Relaxed surfaces of Sb2InAl2Bi (P-4m2)

Miller indices refer to the conventional cell with roughly a = 4.5 Å, c = 19.0 Å. A slab's termination, or an adsorbate's site, needn't be the most stable one. Unless it was free, the lattice is the bulk crystal's, which may come from another functional.

A (100) slab (12 Al, 6 Bi, 6 In and 12 Sb atoms), relaxed in r2SCAN+rVV10 with the first 12 atoms held:
36
Lattice="4.4762 0 0 0 19.0456 0 0 0 25.6506" pbc="T T F"
Sb 0 0 11.706
In 2.238 1.679 11.706
Bi 0 6.44 11.706
Al 2.238 8.022 11.706
Bi 0 12.606 11.706
Al 2.238 14.19 11.706
Sb 2.238 3.377 13.944
Al 0 4.856 13.944
Sb 2.238 9.523 13.944
Al 0 11.023 13.944
Sb 2.238 15.669 13.944
In 0 17.366 13.944
Sb 0 18.828 6.855
Bi 0 6.263 6.954
Bi 0 12.42 6.958
In 2.238 1.206 7.715
Al 2.238 7.545 7.853
Al 2.238 13.715 7.851
In 0 17.463 9.345
Sb 2.238 3.404 9.448
Al 0 4.919 9.378
Al 0 11.101 9.389
Sb 2.238 9.589 9.533
Sb 2.238 15.748 9.536
Bi 0 12.666 16.145
Sb 0 0.069 16.185
Bi 0 6.458 16.168
Al 2.238 8.056 16.212
Al 2.238 14.257 16.235
In 2.238 1.775 16.305
Al 0 10.567 17.847
In 0 16.913 17.883
Al 0 4.413 17.96
Sb 2.238 9.312 18.58
Sb 2.238 15.442 18.631
Sb 2.238 3.198 18.775

A (116) slab (20 Al, 10 Bi, 10 In and 20 Sb atoms), relaxed in r2SCAN+rVV10:
60
Lattice="6.3304 0 0 0 26.896 0 0 0 23.7113" pbc="T T F"
Sb 0.114 13.536 6.889
Sb 6.24 8.793 6.975
Bi 0.088 4.452 7.138
Sb 0.226 18.175 7.127
Bi 0.159 22.574 7.144
Sb 0.06 -0.001 7.304
In 5.055 11.232 7.718
In 5.134 15.844 7.787
Al 4.996 6.65 7.925
Al 5.137 2.219 8.028
Al 5.222 20.307 7.965
Al 5.095 24.722 8.065
In 1.338 8.934 9.429
In 1.371 13.605 9.444
Sb 2.939 11.265 9.531
Al 1.476 18.054 9.493
Al 1.348 4.449 9.606
Sb 2.937 6.613 9.573
Sb 3.045 15.882 9.644
Bi 3.064 20.297 9.611
Al 1.437 22.529 9.601
Al 1.446 26.855 9.597
Bi 2.988 2.23 9.674
Sb 3.036 24.688 9.722
In 4.565 11.313 11.831
Al 4.616 15.819 11.817
Bi 6.268 18.039 11.799
Al 4.669 20.286 11.842
Al 4.616 2.214 11.894
Sb 6.185 4.395 11.86
In 4.565 6.721 11.88
Sb 6.195 9.017 11.856
Sb 6.185 13.639 11.851
Sb 6.266 22.465 11.856
Al 4.669 24.644 11.869
Bi 6.268 26.891 11.913
Bi 2.988 15.804 14.037
Sb 3.036 20.242 13.989
Sb 3.045 2.152 14.067
Sb 2.937 11.421 14.138
Al 1.348 13.584 14.106
Al 1.446 18.075 14.114
Al 1.437 22.401 14.111
Bi 3.064 24.632 14.101
Sb 2.939 6.769 14.18
Al 1.476 26.875 14.218
In 1.371 4.428 14.267
In 1.338 9.099 14.282
Al 5.095 20.208 15.647
Al 5.137 15.815 15.683
Al 5.222 24.623 15.747
Al 4.996 11.383 15.786
In 5.134 2.189 15.924
In 5.055 6.802 15.994
Sb 0.06 18.035 16.407
Bi 0.088 13.582 16.573
Bi 0.159 22.356 16.568
Sb 0.226 26.754 16.585
Sb 6.24 9.241 16.736
Sb 0.114 4.497 16.823

A (001) slab (8 Al, 4 Bi, 4 In and 8 Sb atoms), relaxed in r2SCAN+rVV10 with the first 14 atoms held:
24
Lattice="6.3304 0 0 0 6.3304 0 0 0 33.5056" pbc="T T F"
Sb 3.165 0 12.286
Sb 0 3.165 12.286
Al 4.748 1.583 13.765
Al 1.583 4.748 13.765
Bi 0 0 15.349
Bi 3.165 3.165 15.349
Al 1.583 1.583 16.932
Al 4.748 4.748 16.932
Sb 3.165 0 18.432
Sb 0 3.165 18.432
Al 4.748 1.583 19.933
Al 1.583 4.748 19.933
Bi 0 0 21.515
Bi 3.165 3.165 21.515
In 4.748 1.583 8.666
Sb 2.853 3.477 8.794
Sb 0.312 6.018 8.794
In 1.583 1.583 10.565
In 4.748 4.748 10.565
Al 1.583 1.583 23.133
Al 4.748 4.748 23.133
Sb 3.471 0.306 24.709
Sb 6.024 2.859 24.709
In 1.583 4.748 24.899

A (201) slab (20 Al, 10 Bi, 10 In and 20 Sb atoms), relaxed in r2SCAN+rVV10 with the first 22 atoms held:
60
Lattice="4.4762 0 0 0 38.3534 0 0 0 25.376" pbc="T T F"
Al 2.238 13.571 10.715
Sb 2.238 34.216 10.887
In 0 35.902 11.086
Sb 0 18.393 11.282
In 2.238 20.061 11.478
Sb 2.238 2.57 11.676
Al 0 4.039 11.848
Bi 0 24.789 12.033
Al 2.238 26.361 12.218
Sb 2.238 8.674 12.393
Al 0 10.164 12.568
Bi 0 30.913 12.753
Al 2.238 32.486 12.938
Sb 2.238 14.778 13.11
In 0 16.464 13.308
Sb 0 37.309 13.504
In 2.238 0.623 13.7
Sb 2.238 21.486 13.898
Al 0 22.954 14.071
Bi 0 5.351 14.256
Al 2.238 6.923 14.441
Sb 2.238 27.59 14.616
Sb 2.238 2.769 7.057
Bi 0 25.003 7.394
Sb 2.238 8.968 7.76
Al 0 3.845 7.932
Bi 0 31.195 7.989
Al 2.238 26.171 8.395
Sb 2.238 15.005 8.454
Al 0 10.108 8.619
Sb 0 37.587 8.842
Al 2.238 32.385 8.995
In 2.238 0.871 9.265
Sb 2.238 21.852 9.341
In 0 16.37 9.372
Al 0 23.329 9.65
Bi 0 5.863 9.816
Al 2.238 7.439 9.976
Sb 2.238 28.122 10.216
Al 0 29.637 10.284
Bi 0 12.003 10.559
Al 0 29.102 14.864
Bi 0 11.491 14.964
Al 2.238 13.055 15.177
Sb 2.238 33.746 15.301
In 0 35.421 15.621
In 2.238 19.406 15.677
Al 0 3.254 15.905
Sb 0 17.773 15.886
Al 2.238 25.335 15.988
Sb 2.238 1.939 16.371
Al 0 9.211 16.413
Bi 0 23.916 16.682
Al 2.238 31.527 16.738
Sb 2.238 7.877 16.96
In 0 15.34 17.238
Bi 0 30.145 17.447
In 2.238 37.82 17.731
Sb 2.238 13.813 17.762
Sb 0 36.344 18.356
